Relaxed structures: I4/mmm In(110) on Fm-3m Co2MnSi(111)

6 cells of In(110) on 5 of Co2MnSi(111), with [1-1-1] along [1-21]; the film is strained by +2.8% and −1.2% in the plane and −1.2% along its normal. The learned potential PET-MAD placed the film on the substrate, for up to three pairs of terminations. DFT then relaxed up to 6 Å on each side of the interface, with the rest of the substrate held and the rest of the film rigid, and the same atoms of each slab alone.

The interface (Co40In30Mn20Si20), relaxed in r2SCAN+rVV10:
110
Lattice="0 6.8255 0 -9.8518 -3.4128 0 0 0 35.84" pbc="T T F"
Si -7.881 -2.275 6.553
Si -5.911 1.138 6.553
Si -1.97 1.138 6.553
Si -3.941 4.55 6.553
Si 0 4.55 6.553
Co -5.911 -1.138 7.358
Co -7.881 2.275 7.358
Co -3.941 2.275 7.358
Co 0 2.275 7.358
Co -1.97 5.688 7.358
Mn -7.881 0 8.162
Mn -3.941 0 8.162
Mn 0 0 8.162
Mn -5.911 3.413 8.162
Mn -1.97 3.413 8.162
Co -7.881 -2.275 8.967
Co -5.911 1.138 8.967
Co -1.97 1.138 8.967
Co -3.941 4.55 8.967
Co 0 4.55 8.967
Si -5.911 -1.138 9.771
Si -7.881 2.275 9.771
Si -3.941 2.275 9.771
Si 0 2.275 9.771
Si -1.97 5.688 9.771
Co -7.881 0 10.575
Co -3.941 0 10.575
Co 0 0 10.575
Co -5.911 3.413 10.575
Co -1.97 3.413 10.575
Mn -7.881 -2.275 11.38
Mn -5.911 1.138 11.38
Mn -1.97 1.138 11.38
Mn -3.941 4.55 11.38
Mn 0 4.55 11.38
Co -5.911 -1.138 12.184
Co -7.881 2.275 12.184
Co -3.941 2.275 12.184
Co 0 2.275 12.184
Co -1.97 5.688 12.184
Si -7.881 0 12.989
Si -3.941 0 12.989
Si 0 0 12.989
Si -5.911 3.413 12.989
Si -1.97 3.413 12.989
Co -7.881 -2.271 13.793
Co -5.91 1.142 13.793
Co -1.97 1.137 13.801
Co -3.94 4.551 13.8
Co -0.001 4.552 13.8
Mn -5.912 -1.134 14.595
Mn -7.881 2.279 14.595
Mn -3.938 2.279 14.593
Mn -0.004 2.28 14.594
Mn -1.97 5.684 14.598
Co -7.886 0.007 15.398
Co -3.937 0.003 15.385
Co -0.004 0.003 15.386
Co -5.906 3.419 15.399
Co -1.971 3.41 15.404
Si -7.88 -2.269 16.171
Si -5.912 1.144 16.171
Si -1.97 1.135 16.227
Si -3.941 4.558 16.218
Si 0.001 4.557 16.217
Co -5.913 -1.133 16.981
Co -7.878 2.279 16.982
Co -3.931 2.283 16.982
Co -0.009 2.284 16.981
Co -1.968 5.68 16.99
Mn -7.907 0.016 17.838
Mn -3.906 0.011 17.772
Mn -0.032 0.012 17.774
Mn -5.885 3.427 17.839
Mn -1.972 3.402 17.824
Co -7.913 -2.337 18.454
Co -5.878 1.073 18.457
Co -1.971 1.101 18.642
Co -3.855 4.645 18.588
Co -0.086 4.643 18.586
In -6.109 -1.208 19.742
In -9.648 -1.026 19.724
In -7.684 2.206 19.739
In -4.144 2.392 19.728
In -3.447 -0.305 20.537
In -0.493 6.517 20.534
In -1.964 3.958 20.72
In -8.133 -2.028 22.203
In -5.665 1.357 22.205
In -4.963 4.649 22.439
In -8.843 1.261 22.453
In -1.979 1.53 22.55
In -6.908 -0.341 24.688
In -3.624 -0.341 24.688
In -6.908 3.072 24.688
In -3.624 3.072 24.688
In -0.34 3.072 24.688
In -0.34 6.484 24.688
In -8.548 -2.053 26.994
In -8.548 1.36 26.994
In -5.264 1.36 26.994
In -1.98 1.36 26.994
In -5.264 4.773 26.994
In -1.98 4.773 26.994
In -6.906 -0.342 29.3
In -3.622 -0.342 29.3
In -6.906 3.07 29.3
In -3.622 3.07 29.3
In -0.338 3.07 29.3
In -0.338 6.483 29.3

The strained slab of I4/mmm In(110) alone (In30), relaxed in r2SCAN+rVV10:
30
Lattice="0 6.8255 0 -9.8518 -3.4128 0 0 0 22.4" pbc="T T F"
In -6.891 -0.293 6.598
In -3.61 -0.298 6.593
In -6.891 3.132 6.596
In -3.602 3.133 6.593
In -0.328 3.145 6.575
In -0.319 6.56 6.594
In -8.532 -1.995 8.912
In -8.528 1.409 8.907
In -5.247 1.427 8.906
In -1.962 1.426 8.908
In -5.24 4.835 8.922
In -1.952 4.84 8.913
In -6.893 -0.271 11.213
In -3.609 -0.271 11.213
In -6.893 3.142 11.213
In -3.609 3.142 11.213
In -0.325 3.142 11.213
In -0.325 6.555 11.213
In -8.534 -1.982 13.518
In -8.534 1.43 13.518
In -5.25 1.43 13.518
In -1.966 1.43 13.518
In -5.25 4.843 13.518
In -1.966 4.843 13.518
In -6.891 -0.272 15.825
In -3.608 -0.272 15.825
In -6.891 3.141 15.825
In -3.608 3.141 15.825
In -0.324 3.141 15.825
In -0.324 6.554 15.825

The interface (Co40In30Mn20Si20), relaxed in r2SCAN+rVV10:
110
Lattice="0 6.8255 0 -9.8518 -3.4128 0 0 0 38.4" pbc="T T F"
Co -7.881 0 7.691
Co -3.941 0 7.691
Co 0 0 7.691
Co -5.911 3.413 7.691
Co -1.97 3.413 7.691
Si -7.881 -2.275 8.495
Si -5.911 1.138 8.495
Si -1.97 1.138 8.495
Si -3.941 4.55 8.495
Si 0 4.55 8.495
Co -5.911 -1.138 9.3
Co -7.881 2.275 9.3
Co -3.941 2.275 9.3
Co 0 2.275 9.3
Co -1.97 5.688 9.3
Mn -7.881 0 10.104
Mn -3.941 0 10.104
Mn 0 0 10.104
Mn -5.911 3.413 10.104
Mn -1.97 3.413 10.104
Co -7.881 -2.275 10.909
Co -5.911 1.138 10.909
Co -1.97 1.138 10.909
Co -3.941 4.55 10.909
Co 0 4.55 10.909
Si -5.911 -1.138 11.713
Si -7.881 2.275 11.713
Si -3.941 2.275 11.713
Si 0 2.275 11.713
Si -1.97 5.688 11.713
Co -7.881 0 12.517
Co -3.941 0 12.517
Co 0 0 12.517
Co -5.911 3.413 12.517
Co -1.97 3.413 12.517
Mn -7.881 -2.275 13.322
Mn -5.911 1.138 13.322
Mn -1.97 1.138 13.322
Mn -3.941 4.55 13.322
Mn 0 4.55 13.322
Co -5.911 -1.138 14.126
Co -7.881 2.275 14.126
Co -3.941 2.275 14.126
Co 0 2.275 14.126
Co -1.97 5.688 14.126
Si -7.883 0.001 14.927
Si -3.941 -0.002 14.934
Si -9.849 3.409 14.934
Si -5.906 3.413 14.922
Si -1.968 3.42 14.925
Co -7.881 -2.276 15.737
Co -5.905 1.138 15.739
Co -1.968 1.141 15.712
Co -3.935 4.553 15.748
Co -0.002 4.55 15.752
Mn -5.908 -1.137 16.512
Mn -7.878 2.274 16.508
Mn -3.935 2.276 16.548
Mn -9.848 -1.144 16.553
Mn -1.97 5.698 16.55
Co -7.883 -0.003 17.324
Co -5.9 3.412 17.312
Co -1.964 3.429 17.345
Co -3.942 0.003 17.366
Co -9.846 3.403 17.366
Si -1.965 1.161 18.041
Si -7.888 -2.275 18.172
Si -9.842 1.128 18.202
Si -5.892 1.141 18.18
Si -3.94 4.557 18.2
Co -7.853 2.264 18.842
Co -5.929 -1.145 18.851
Co -0.018 2.239 18.99
Co -3.899 2.266 18.979
Co -1.973 5.798 18.979
Mn -7.834 0.047 19.711
Mn -5.952 3.445 19.677
Mn -1.943 3.579 19.721
Mn -4.082 -0.062 19.816
Mn -9.711 3.293 19.811
In -1.943 1.228 20.926
In -5.911 -1.235 21.537
In -7.788 2.265 21.522
In -9.117 -1.282 21.643
In -4.489 2.417 21.621
In -2.091 5.309 21.723
In -3.731 0.334 23.695
In -0.454 0.374 23.785
In -6.895 0.601 23.83
In -0.305 3.938 23.832
In -7.01 4.014 23.89
In -3.643 3.895 24.004
In -8.57 -1.256 26.136
In -5.286 -1.256 26.136
In -8.57 2.157 26.136
In -5.286 2.157 26.136
In -2.002 2.157 26.136
In -2.002 5.569 26.136
In -6.927 0.445 28.442
In -3.643 0.445 28.442
In -0.359 0.445 28.442
In -6.927 3.858 28.442
In -3.643 3.858 28.442
In -0.359 3.858 28.442
In -8.569 -1.257 30.748
In -5.285 -1.257 30.748
In -8.569 2.155 30.748
In -5.285 2.155 30.748
In -2.001 2.155 30.748
In -2.001 5.568 30.748
